Relaxed point defects in SrAl2O4 (P21)

Each is one defect in a periodic cell, named by the atoms that it adds and removes. Nearby atoms may have rearranged, and its site needn't be the most stable one. Unless it was free, the lattice is the bulk crystal's, which may come from another functional.

One interstitial K atom (Al32KO64Sr16, charge +1), relaxed in r2SCAN:
113
Lattice="0.5097 -8.8085 -8.4294 -0.5097 -8.8085 8.4294 -9.8186 0 -8.4224" pbc="T T T"
Sr -8.259 -8.864 -12.744
O -8.97 -6.373 -12.562
Al -5.524 -10.382 -11.167
O -6.286 -8.813 -11.217
Al -8.529 -5.955 -10.912
O -9.123 -13.127 -10.722
O -6.611 -11.665 -10.705
O -6.781 -5.993 -10.655
O -9.154 -4.325 -10.709
O -9.231 -10.35 -10.155
O -4.043 -10.349 -10.221
Al -8.212 -11.774 -10.063
Al -5.95 -7.476 -10.148
Al -8.278 -2.949 -10.069
O -4.214 -7.163 -10.008
O -9.446 -15.848 -9.869
O -9.407 -7.068 -9.895
Sr -5.68 -13.21 -8.698
Sr -5.865 -4.34 -8.667
O -6.422 -7.891 -8.513
O -1.378 -7.848 -8.476
O -8.041 -12.258 -8.375
O -8.074 -3.421 -8.386
Sr -3.679 -9.013 -8.189
Sr -8.813 -8.802 -8.173
K -2.973 -5.754 -8.244
O -5.044 -11.427 -7.021
O -5.274 -14.737 -6.769
Al -3.346 -11.852 -6.752
Al -6.212 -7.406 -6.839
Al -1.058 -7.424 -6.781
Al -8.509 -11.82 -6.734
O -5.203 -5.961 -6.717
Al -8.556 -3.038 -6.742
O -7.855 -16.048 -6.189
O -7.678 -10.365 -6.205
O -2.536 -10.378 -6.196
O -0.128 -8.763 -6.19
O -5.29 -8.738 -6.165
O -7.822 -7.247 -6.198
O -7.714 -1.577 -6.217
O -2.647 -7.229 -6.06
Al -5.939 -10.357 -5.966
Al -0.792 -10.372 -5.964
Al -5.968 -1.541 -5.989
Al -8.961 -14.766 -5.765
Al -3.803 -14.764 -5.808
Al -8.935 -5.976 -5.754
O -8.218 -13.184 -5.688
O -3.04 -13.197 -5.695
O -8.18 -4.397 -5.715
O -3.08 -4.409 -5.714
Al -3.819 -5.996 -5.604
O -5.521 -2.007 -4.359
O -5.522 -10.832 -4.33
O -0.33 -10.799 -4.331
Sr -8.759 -8.872 -4.301
Sr -3.614 -8.92 -4.252
O -4.382 -15.143 -4.193
Sr -1.024 -13.289 -4.183
Sr -6.266 -13.285 -4.128
O -9.437 -6.388 -4.116
Sr -6.267 -4.486 -4.086
Sr -1.051 -4.46 -4.141
O -4.386 -6.42 -4.032
O -6.759 -8.786 -2.786
O -1.608 -8.798 -2.772
Al -6.046 -10.375 -2.71
Al -0.874 -10.38 -2.716
Al -3.901 -14.777 -2.58
Al -9.032 -5.963 -2.463
Al -3.884 -5.969 -2.408
O -7.158 -11.651 -2.259
O -1.98 -11.679 -2.319
O -1.969 -2.86 -2.297
O -2.168 -14.8 -2.242
O -7.293 -5.993 -2.198
O -2.135 -5.991 -2.233
O -4.508 -4.339 -2.249
O -4.5 -13.183 -2.117
O -9.735 -10.293 -1.76
O -4.556 -10.328 -1.779
Al -1.326 -16.26 -1.681
Al -6.462 -7.466 -1.677
Al -1.298 -7.457 -1.696
Al -3.567 -11.763 -1.599
Al -3.573 -2.991 -1.638
O -4.764 -7.071 -1.388
Sr -0.824 -13.049 -0.297
Sr -1.017 -4.415 -0.27
O -7.01 -7.927 -0.08
O -1.808 -7.879 -0.073
O -3.332 -3.414 0.049
O -3.225 -12.059 0.103
Sr -9.304 -8.822 0.241
Sr -4.137 -8.845 0.259
O -5.574 -11.446 1.41
O -0.394 -11.417 1.462
O -0.449 -2.695 1.458
Al -6.761 -7.391 1.574
Al -1.589 -7.376 1.597
O -0.63 -14.735 1.692
Al -3.87 -11.791 1.724
O -0.606 -5.923 1.728
O -3.199 -7.245 2.249
O -3.051 -10.359 2.332
O -5.839 -8.725 2.252
O -0.66 -8.705 2.267
Al -1.296 -10.324 2.485
O -0.829 -10.786 4.107
Sr -4.154 -8.854 4.143
Al -1.398 -10.36 5.713
O -2.152 -8.789 5.675
